Relaxed surfaces of NiBi2Pb (Pnma)

Miller indices refer to the conventional cell with roughly a = 8.8 Å, b = 4.0 Å, c = 11.5 Å. A slab's termination, or an adsorbate's site, needn't be the most stable one. Unless it was free, the lattice is the bulk crystal's, which may come from another functional.

A (101) slab (16 Bi, 8 Ni and 8 Pb atoms), relaxed in PBEsol:
32
Lattice="4.0187 0 0 0 14.4772 0 0 0 28.2312" pbc="T T F"
Pb 3.014 3.557 7.244
Bi 1.005 11.52 8.491
Bi 1.005 5.751 8.683
Pb 3.014 8.849 8.773
Bi 1.005 2.528 9.63
Ni 3.014 4.334 9.822
Bi 3.014 13.805 9.875
Ni 3.014 11.118 10.269
Ni 1.005 12.429 11.073
Ni 1.005 4.783 11.268
Bi 1.005 9.7 11.332
Bi 3.014 6.573 11.376
Bi 3.014 3.35 12.348
Pb 1.005 0.3 12.47
Bi 3.014 12.076 12.827
Pb 1.005 5.628 13.93
Pb 3.014 8.849 14.301
Bi 1.005 2.401 15.404
Pb 3.014 14.177 15.761
Bi 1.005 11.127 15.884
Bi 3.014 4.777 16.899
Bi 1.005 7.904 16.855
Ni 3.014 9.694 16.963
Ni 3.014 2.048 17.158
Ni 1.005 3.359 17.962
Bi 1.005 0.672 18.356
Ni 1.005 10.143 18.41
Bi 3.014 11.949 18.601
Pb 1.005 5.629 19.458
Bi 3.014 8.727 19.548
Bi 3.014 2.957 19.74
Pb 1.005 10.921 20.987

A (001) slab (8 Bi, 4 Ni and 4 Pb atoms), relaxed in PBEsol:
16
Lattice="4.0187 0 0 0 8.8375 0 0 0 24.2928" pbc="T T F"
Bi 1.005 8.122 7.22
Bi 3.014 1.818 8.081
Pb 3.014 5.538 8.091
Ni 3.014 8.107 9.043
Ni 1.005 0.733 9.539
Pb 1.005 3.346 10.389
Bi 1.005 6.936 10.367
Bi 3.014 0.749 11.328
Bi 3.014 5.168 12.964
Bi 1.005 2.517 13.926
Pb 1.005 7.765 13.903
Ni 1.005 5.151 14.753
Ni 3.014 3.688 15.25
Pb 3.014 1.12 16.202
Bi 3.014 6.237 16.212
Bi 1.005 3.704 17.072

A (103) slab (24 Bi, 12 Ni and 12 Pb atoms), relaxed in PBEsol:
48
Lattice="4.0187 0 0 0 28.886 0 0 0 26.2701" pbc="T T F"
Pb 3.014 28.745 7.184
Bi 1.005 2.489 7.367
Bi 1.005 15.549 7.919
Bi 3.014 18.215 8.094
Ni 3.014 1.789 9.048
Bi 3.014 4.498 9.215
Pb 3.014 13.322 9.445
Ni 3.014 16.014 9.69
Bi 1.005 0.132 9.764
Ni 1.005 17.529 9.785
Pb 1.005 20.251 9.895
Ni 1.005 2.892 10.079
Pb 3.014 7.898 10.652
Bi 1.005 10.569 10.945
Bi 1.005 15.249 11.297
Bi 1.005 23.58 11.344
Bi 3.014 18.109 11.461
Bi 3.014 26.254 11.491
Bi 3.014 2.176 11.717
Pb 1.005 4.933 11.893
Ni 3.014 9.844 12.603
Bi 3.014 12.562 12.948
Pb 3.014 21.334 12.95
Ni 3.014 24.053 13.085
Ni 1.005 25.608 13.185
Bi 1.005 8.212 13.322
Pb 1.005 28.327 13.32
Ni 1.005 10.931 13.668
Pb 3.014 15.841 14.377
Bi 1.005 18.599 14.553
Bi 1.005 2.666 14.809
Bi 1.005 23.407 14.78
Bi 3.014 26.081 14.926
Bi 3.014 5.525 14.973
Bi 3.014 10.205 15.326
Pb 1.005 12.877 15.618
Ni 3.014 17.882 16.191
Pb 3.014 0.523 16.376
Ni 3.014 3.246 16.485
Bi 3.014 20.643 16.507
Ni 1.005 4.76 16.58
Pb 1.005 7.452 16.825
Bi 1.005 16.277 17.056
Ni 1.005 18.986 17.222
Bi 1.005 2.56 18.176
Bi 3.014 5.226 18.351
Bi 3.014 18.286 18.903
Pb 1.005 20.915 19.086

A (102) slab (24 Bi, 12 Ni and 12 Pb atoms), relaxed in PBEsol with the first 28 atoms held:
48
Lattice="4.0187 0 0 0 21.0688 0 0 0 31.2762" pbc="T T F"
Pb 3.014 13.893 11.554
Pb 3.014 8.311 12.04
Bi 3.014 2.625 12.158
Ni 3.014 16.591 12.231
Bi 1.005 11.029 12.724
Ni 1.005 18.133 12.652
Pb 1.005 5.344 12.843
Pb 1.005 20.831 13.328
Bi 1.005 15.626 13.758
Ni 3.014 10.028 14.228
Bi 3.014 18.256 14.426
Bi 1.005 8.357 14.839
Bi 3.014 12.712 14.853
Bi 1.005 2.813 15.266
Ni 1.005 11.041 15.465
Bi 3.014 5.443 15.934
Pb 3.014 0.238 16.364
Pb 3.014 15.725 16.85
Ni 3.014 2.936 17.041
Bi 3.014 10.039 16.968
Ni 1.005 4.478 17.462
Bi 1.005 18.443 17.534
Pb 1.005 12.758 17.652
Pb 1.005 7.176 18.138
Bi 1.005 1.971 18.568
Ni 3.014 17.442 19.038
Bi 3.014 4.601 19.236
Bi 1.005 15.771 19.649
Pb 3.014 1.122 7.304
Bi 1.005 3.675 7.927
Ni 3.014 2.702 9.468
Bi 1.005 0.951 9.904
Bi 3.014 5.334 10.085
Bi 1.005 16.417 10.469
Ni 1.005 3.626 10.68
Bi 3.014 19.05 11.108
Bi 3.014 20.147 19.768
Bi 1.005 10.104 20.098
Ni 1.005 18.402 20.244
Bi 3.014 12.87 20.749
Pb 3.014 7.698 21.268
Bi 3.014 17.499 21.823
Ni 3.014 10.361 21.85
Ni 1.005 11.843 22.204
Pb 1.005 20.072 22.363
Pb 1.005 14.483 22.871
Bi 1.005 9.404 23.402
Bi 3.014 12.018 24.011
